Relaxed crystal structures

InSb10Te (P3m1), relaxed in r2SCAN+rVV10:
{"group": "P3m1", "cell": {"a": 4.285, "c": 23.122}, "sites": [["In", "1a", 0, 0, 0], ["Te", "1b", "1/3", "2/3", 0.0664], ["Sb", "1c", "2/3", "1/3", 0.1765], ["Sb", "1a", 0, 0, 0.2428], ["Sb", "1b", "1/3", "2/3", 0.3448], ["Sb", "1c", "2/3", "1/3", 0.4112], ["Sb", "1a", 0, 0, 0.5106], ["Sb", "1b", "1/3", "2/3", 0.5772], ["Sb", "1c", "2/3", "1/3", 0.6754], ["Sb", "1a", 0, 0, 0.7424], ["Sb", "1b", "1/3", "2/3", 0.8399], ["Sb", "1c", "2/3", "1/3", 0.908]]}

InBi9Sb2 (P-3m1), relaxed in r2SCAN+rVV10:
{"group": "P-3m1", "cell": {"a": 4.495, "c": 22.223}, "sites": [["In", "1a", 0, 0, 0], ["Sb", "2d", "1/3", "2/3", 0.0746], ["Bi", "2d", "2/3", "1/3", 0.1542], ["Bi", "2c", 0, 0, 0.2429], ["Bi", "2d", "1/3", "2/3", 0.3271], ["Bi", "2d", "2/3", "1/3", 0.4143], ["Bi", "1b", 0, 0, 0.5]]}

InSn4Sb7 (P-3m1), relaxed in r2SCAN+rVV10:
{"group": "P-3m1", "cell": {"a": 4.337, "c": 21.37}, "sites": [["In", "1a", 0, 0, 0], ["Sb", "2d", "1/3", "2/3", 0.0868], ["Sn", "2d", "2/3", "1/3", 0.1606], ["Sb", "2c", 0, 0, 0.2541], ["Sb", "2d", "1/3", "2/3", 0.3301], ["Sn", "2d", "2/3", "1/3", 0.42], ["Sb", "1b", 0, 0, 0.5]]}

InSn4Sb7 (P-3m1), relaxed in optB88-vdW:
{"group": "P-3m1", "cell": {"a": 4.406, "c": 21.916}, "sites": [["In", "1a", 0, 0, 0], ["Sb", "2d", "1/3", "2/3", 0.0886], ["Sn", "2d", "2/3", "1/3", 0.1597], ["Sb", "2c", 0, 0, 0.2561], ["Sb", "2d", "1/3", "2/3", 0.3294], ["Sn", "2d", "2/3", "1/3", 0.4216], ["Sb", "1b", 0, 0, 0.5]]}

InSn4Sb7 (P3m1), relaxed in r2SCAN+rVV10:
{"group": "P3m1", "cell": {"a": 4.359, "c": 21.268}, "sites": [["In", "1a", 0, 0, 0], ["Sb", "1b", "1/3", "2/3", 0.0831], ["Sn", "1c", "2/3", "1/3", 0.1578], ["Sb", "1a", 0, 0, 0.2525], ["Sb", "1b", "1/3", "2/3", 0.3265], ["Sn", "1c", "2/3", "1/3", 0.4206], ["Sb", "1a", 0, 0, 0.4957], ["Sn", "1b", "1/3", "2/3", 0.5808], ["Sb", "1c", "2/3", "1/3", 0.6667], ["Sn", "1a", 0, 0, 0.7414], ["Sb", "1b", "1/3", "2/3", 0.8349], ["Sb", "1c", "2/3", "1/3", 0.9097]]}

InSn4Bi4Sb3 (P3m1), relaxed in r2SCAN+rVV10:
{"group": "P3m1", "cell": {"a": 4.43, "c": 21.801}, "sites": [["In", "1a", 0, 0, 0], ["Sb", "1b", "1/3", "2/3", 0.0787], ["Sn", "1c", "2/3", "1/3", 0.1503], ["Bi", "1a", 0, 0, 0.2473], ["Bi", "1b", "1/3", "2/3", 0.3271], ["Sn", "1c", "2/3", "1/3", 0.4238], ["Sb", "1a", 0, 0, 0.4953], ["Sn", "1b", "1/3", "2/3", 0.5769], ["Sb", "1c", "2/3", "1/3", 0.6595], ["Sn", "1a", 0, 0, 0.7305], ["Bi", "1b", "1/3", "2/3", 0.8269], ["Bi", "1c", "2/3", "1/3", 0.9071]]}

InSnSb9 (R3m), relaxed in r2SCAN+rVV10:
{"group": "R3m", "cell": {"a": 4.367, "c": 59.69}, "sites": [["In", "3a", 0, 0, 0], ["Sb", "3a", 0, 0, 0.3628], ["Sn", "3a", 0, 0, 0.7222], ["Sb", "3a", 0, 0, 0.0905], ["Sb", "3a", 0, 0, 0.4492], ["Sb", "3a", 0, 0, 0.8187], ["Sb", "3a", 0, 0, 0.1773], ["Sb", "3a", 0, 0, 0.5471], ["Sb", "3a", 0, 0, 0.9057], ["Sb", "3a", 0, 0, 0.2747], ["Sb", "3a", 0, 0, 0.6337]]}

InSn5Sb6 (P3m1), relaxed in r2SCAN+rVV10:
{"group": "P3m1", "cell": {"a": 4.358, "c": 21.262}, "sites": [["In", "1a", 0, 0, 0], ["Sb", "1b", "1/3", "2/3", 0.0881], ["Sn", "1c", "2/3", "1/3", 0.1608], ["Sn", "1a", 0, 0, 0.2558], ["Sb", "1b", "1/3", "2/3", 0.3306], ["Sn", "1c", "2/3", "1/3", 0.4165], ["Sb", "1a", 0, 0, 0.5012], ["Sn", "1b", "1/3", "2/3", 0.5761], ["Sb", "1c", "2/3", "1/3", 0.6702], ["Sb", "1a", 0, 0, 0.744], ["Sn", "1b", "1/3", "2/3", 0.8402], ["Sb", "1c", "2/3", "1/3", 0.9127]]}

InSn4Sb5 (R3m), relaxed in r2SCAN+rVV10:
{"group": "R3m", "cell": {"a": 4.328, "c": 53.616}, "sites": [["In", "3a", 0, 0, 0], ["Sb", "3a", 0, 0, 0.7001], ["Sn", "3a", 0, 0, 0.3971], ["Sn", "3a", 0, 0, 0.1011], ["Sb", "3a", 0, 0, 0.798], ["Sn", "3a", 0, 0, 0.4991], ["Sb", "3a", 0, 0, 0.1998], ["Sn", "3a", 0, 0, 0.8969], ["Sb", "3a", 0, 0, 0.6004], ["Sb", "3a", 0, 0, 0.2976]]}

InSn4Sb7 (P3m1), relaxed in r2SCAN+rVV10:
{"group": "P3m1", "cell": {"a": 4.367, "c": 25.08}, "sites": [["Sb", "1a", 0, 0, 0], ["In", "1b", "1/3", "2/3", 0.0443], ["Sb", "1b", "1/3", "2/3", 0.1616], ["Sb", "1a", 0, 0, 0.2204], ["Sb", "1b", "1/3", "2/3", 0.3321], ["Sn", "1c", "2/3", "1/3", 0.3851], ["Sn", "1c", "2/3", "1/3", 0.4985], ["Sb", "1b", "1/3", "2/3", 0.5515], ["Sb", "1c", "2/3", "1/3", 0.6672], ["Sn", "1a", 0, 0, 0.7197], ["Sn", "1a", 0, 0, 0.8331], ["Sb", "1c", "2/3", "1/3", 0.8862]]}

InSn4Sb7 (P21/m), relaxed in r2SCAN+rVV10:
{"group": "P2_1/m", "cell": {"a": 7.53, "b": 4.35, "c": 21.273, "beta": 89.99}, "sites": [["Sb", "2e", 0.247, 0.25, 0.0002], ["In", "2e", 0.5809, 0.25, 0.0803], ["Sb", "2e", 0.9174, 0.25, 0.1705], ["Sb", "2e", 0.2488, 0.25, 0.2459], ["Sn", "2e", 0.5844, 0.25, 0.3391], ["Sb", "2e", 0.9172, 0.25, 0.4144], ["Sn", "2e", 0.25, 0.25, 0.5002], ["Sb", "2e", 0.5837, 0.25, 0.5856], ["Sn", "2e", 0.9163, 0.25, 0.6615], ["Sb", "2e", 0.2494, 0.25, 0.7537], ["Sb", "2e", 0.5826, 0.25, 0.8297], ["Sn", "2e", 0.9146, 0.25, 0.9224]]}
